Relaxed structures: Aea2 Si2CN4(100) on F-43m BAs(110)

2 cells of Si2CN4(100) on 4 of BAs(110), with [001] along [001]; the film is strained by −1.1% and −3.0% in the plane and +1.9% along its normal. The learned potential PET-MAD placed the film on the substrate, for up to three pairs of terminations. DFT then relaxed up to 6 Å on each side of the interface, with the rest of the substrate held and the rest of the film rigid, and the same atoms of each slab alone.

The interface (56 As, 56 B, 14 C, 56 N and 28 Si atoms), relaxed in r2SCAN+rVV10:
210
Lattice="0 4.7805 0 -13.5212 0 0 0 0 56" pbc="T T F"
As -10.144 1.116 7.305
As -6.764 1.116 7.305
As -3.384 1.116 7.305
As -0.004 1.116 7.305
B -11.834 2.119 7.832
B -8.454 2.119 7.832
B -5.073 2.119 7.832
B -1.693 2.119 7.832
As -11.831 3.611 9.146
As -8.451 3.611 9.146
As -5.071 3.611 9.146
As -1.69 3.611 9.146
B -10.142 4.776 9.131
B -6.762 4.776 9.131
B -3.381 4.776 9.131
B -0.001 4.776 9.131
As -13.519 1.188 10.833
As -10.138 1.188 10.833
As -6.758 1.188 10.833
As -3.378 1.188 10.833
B -11.829 2.383 10.849
B -8.448 2.383 10.849
B -5.068 2.383 10.849
B -1.688 2.383 10.849
B -10.141 0 12.525
B -6.761 0 12.525
B -3.38 0 12.525
B 0 0 12.525
As -11.831 3.585 12.525
As -8.451 3.585 12.525
As -5.07 3.585 12.525
As -1.69 3.585 12.525
As -10.141 1.195 14.215
As -6.761 1.195 14.215
As -3.38 1.195 14.215
As 0 1.195 14.215
B -11.831 2.39 14.215
B -8.451 2.39 14.215
B -5.07 2.39 14.215
B -1.69 2.39 14.215
B -10.141 0 15.905
B -6.761 0 15.905
B -3.38 0 15.905
B 0 0 15.905
As -11.831 3.585 15.905
As -8.451 3.585 15.905
As -5.07 3.585 15.905
As -1.69 3.585 15.905
As -10.141 1.195 17.595
As -6.761 1.195 17.595
As -3.38 1.195 17.595
As 0 1.195 17.595
B -11.831 2.39 17.595
B -8.451 2.39 17.595
B -5.07 2.39 17.595
B -1.69 2.39 17.595
B -10.141 0 19.285
B -6.761 0 19.285
B -3.38 0 19.285
B 0 0 19.285
As -11.831 3.585 19.285
As -8.451 3.585 19.285
As -5.07 3.585 19.285
As -1.69 3.585 19.285
As -10.141 1.195 20.975
As -6.761 1.195 20.975
As -3.38 1.195 20.975
As 0 1.195 20.975
B -11.831 2.39 20.975
B -8.451 2.39 20.975
B -5.07 2.39 20.975
B -1.69 2.39 20.975
B -10.141 0 22.666
B -6.761 0 22.666
B -3.38 0 22.666
B 0 0 22.666
As -11.831 3.585 22.666
As -8.451 3.585 22.666
As -5.07 3.585 22.666
As -1.69 3.585 22.666
As -10.141 1.195 24.356
As -6.761 1.195 24.356
As -3.38 1.195 24.356
As 0 1.195 24.356
B -11.831 2.39 24.356
B -8.451 2.39 24.356
B -5.07 2.39 24.356
B -1.69 2.39 24.356
As -8.47 3.592 26.025
As -5.06 3.596 26.017
As -1.677 3.598 26.043
B -6.752 4.762 26.015
B -3.381 4.779 26.025
B -13.51 0.002 26.057
B -10.172 0 26.085
As -11.845 3.562 26.071
B -8.481 2.3 27.631
As -3.389 1.215 27.682
As -6.728 1.261 27.679
B -1.695 2.322 27.688
B -5.047 2.454 27.706
As -13.517 1.153 27.783
As -10.193 1.193 27.813
B -11.854 2.433 27.816
B -6.661 4.557 28.975
As -8.431 3.565 29.177
As -1.782 3.56 29.295
B -3.275 0.125 29.377
B -10.103 0 29.543
As -5.008 3.615 29.495
B -0.033 4.651 29.501
As -11.815 3.485 29.623
N -0.443 0.703 30.8
Si -2.345 1.077 30.948
N -9.601 0.381 30.982
N -2.34 2.781 31.017
Si -8.754 3.69 31.437
C -12.983 0.89 31.577
N -7.236 3.766 32.178
N -12.013 0.963 32.263
Si -10.253 1.178 32.335
C -6.068 3.483 32.284
Si -3.228 3.5 32.337
N -2.869 0.397 32.443
N -9.792 2.807 32.5
N -4.91 3.196 32.465
N -9.605 0.444 33.791
N -2.711 2.796 33.811
Si -3.013 1.134 34.002
Si -9.851 3.544 34.062
N -6.902 0.841 34.306
N -0.124 3.147 34.257
C -5.717 0.874 34.497
C -12.484 3.228 34.548
N -4.528 0.837 34.69
N -11.315 3.228 34.836
Si -8.448 1.15 34.892
Si -1.636 3.524 34.909
N -1.889 0.421 35.083
N -8.681 2.832 35.086
N -8.565 0.414 36.469
N -1.805 2.805 36.469
Si -1.443 1.138 36.586
Si -8.204 3.528 36.586
N -13.391 0.588 36.89
N -6.631 2.978 36.89
C -12.25 0.901 37.117
C -5.489 3.291 37.117
N -11.109 1.159 37.35
N -4.349 3.549 37.35
Si -9.472 1.187 37.715
Si -2.712 3.577 37.715
N -2.361 0.458 37.857
N -9.121 2.848 37.857
N -9.127 0.46 39.224
N -2.367 2.85 39.224
Si -2.713 1.187 39.363
Si -9.473 3.578 39.363
N -4.352 1.155 39.723
N -11.113 3.545 39.723
C -5.493 0.897 39.953
C -12.253 3.287 39.953
N -6.633 0.598 40.187
N -13.393 2.988 40.187
Si -8.206 1.139 40.494
Si -1.445 3.53 40.494
N -1.811 0.415 40.612
N -8.571 2.805 40.612
N -8.565 0.414 42.022
N -1.805 2.805 42.022
Si -1.443 1.138 42.139
Si -8.204 3.528 42.139
N -13.391 0.588 42.443
N -6.631 2.978 42.443
C -12.25 0.901 42.67
C -5.489 3.291 42.67
N -11.109 1.159 42.903
N -4.349 3.549 42.903
Si -9.472 1.187 43.268
Si -2.712 3.577 43.268
N -2.361 0.458 43.41
N -9.121 2.848 43.41
N -9.116 0.445 44.766
N -2.355 2.835 44.766
Si -2.765 1.18 44.909
Si -9.526 3.57 44.909
N -4.435 0.997 45.195
N -11.195 3.387 45.195
C -5.546 0.941 45.643
C -12.307 3.331 45.643
N -6.657 0.831 46.105
Si -8.318 1.167 46.116
N -13.418 3.221 46.105
Si -1.557 3.558 46.116
N -1.893 0.453 46.197
N -8.654 2.844 46.197
N -9.051 0.429 47.512
N -2.291 2.819 47.512
Si -2.039 1.143 47.817
Si -8.8 3.533 47.817
Si -10.252 1.33 48.292
Si -3.492 3.72 48.292
N -11.684 0.5 48.42
N -4.923 2.89 48.42
C -12.866 0.797 48.487
C -6.105 3.187 48.487
N -0.512 0.989 48.574
N -7.272 3.38 48.574
N -3.248 0.461 48.725
N -10.008 2.851 48.725

The strained slab of Aea2 Si2CN4(100) alone (14 C, 56 N and 28 Si atoms), relaxed in r2SCAN+rVV10:
98
Lattice="0 4.7805 0 -13.5212 0 0 0 0 30.72" pbc="T T F"
N -7.794 0.422 6.572
N -1.034 2.812 6.572
N -12.875 0.473 6.721
C -11.688 0.757 6.73
N -10.513 0.958 6.699
N -6.114 2.863 6.72
C -4.928 3.147 6.729
N -3.753 3.348 6.699
Si -0.777 1.282 6.954
Si -7.537 3.672 6.954
Si -8.999 1.105 7.483
Si -2.239 3.495 7.483
N -1.956 0.392 7.781
N -8.716 2.782 7.781
N -9.158 0.422 9.102
N -4.366 0.787 9.141
N -2.397 2.812 9.102
N -11.126 3.177 9.141
Si -2.707 1.131 9.17
Si -9.467 3.521 9.17
C -5.481 0.857 9.605
C -12.241 3.247 9.605
N -6.601 0.863 10.041
N -13.362 3.253 10.04
Si -8.248 1.143 10.369
Si -1.488 3.534 10.369
N -1.912 0.41 10.52
N -8.673 2.8 10.52
N -8.596 0.417 11.898
N -1.835 2.807 11.898
Si -1.474 1.14 12.015
Si -8.234 3.53 12.015
N -13.422 0.591 12.319
N -6.662 2.981 12.319
C -12.281 0.903 12.546
C -5.52 3.294 12.546
N -11.14 1.161 12.779
N -4.38 3.551 12.779
Si -9.503 1.189 13.144
Si -2.743 3.579 13.144
N -2.392 0.46 13.286
N -9.152 2.85 13.286
N -9.158 0.462 14.654
N -2.397 2.852 14.654
Si -2.744 1.19 14.793
Si -9.504 3.58 14.793
N -4.383 1.157 15.152
N -11.144 3.547 15.152
C -5.524 0.899 15.382
C -12.284 3.289 15.382
N -6.664 0.601 15.617
N -13.424 2.991 15.617
Si -8.236 1.142 15.923
Si -1.476 3.532 15.923
N -1.841 0.417 16.041
N -8.602 2.807 16.041
N -8.596 0.417 17.451
N -1.835 2.807 17.451
Si -1.474 1.14 17.568
Si -8.234 3.53 17.568
N -13.422 0.591 17.872
N -6.662 2.981 17.872
C -12.281 0.903 18.099
C -5.52 3.294 18.099
N -11.14 1.161 18.332
N -4.38 3.551 18.332
Si -9.503 1.189 18.698
Si -2.743 3.579 18.698
N -2.392 0.46 18.839
N -9.152 2.85 18.839
N -9.146 0.447 20.195
N -2.386 2.837 20.195
Si -2.796 1.182 20.338
Si -9.557 3.572 20.338
N -4.465 0.999 20.625
N -11.226 3.389 20.625
C -5.577 0.943 21.072
C -12.338 3.333 21.072
N -6.688 0.833 21.534
Si -8.349 1.169 21.546
N -13.449 3.223 21.534
Si -1.588 3.56 21.546
N -1.924 0.456 21.627
N -8.685 2.846 21.627
N -9.082 0.431 22.941
N -2.321 2.821 22.941
Si -2.07 1.145 23.246
Si -8.831 3.535 23.246
Si -10.283 1.332 23.721
Si -3.522 3.722 23.721
N -11.714 0.502 23.849
N -4.954 2.892 23.849
C -12.897 0.799 23.917
C -6.136 3.19 23.917
N -0.543 0.992 24.003
N -7.303 3.382 24.003
N -3.279 0.463 24.155
N -10.039 2.853 24.155
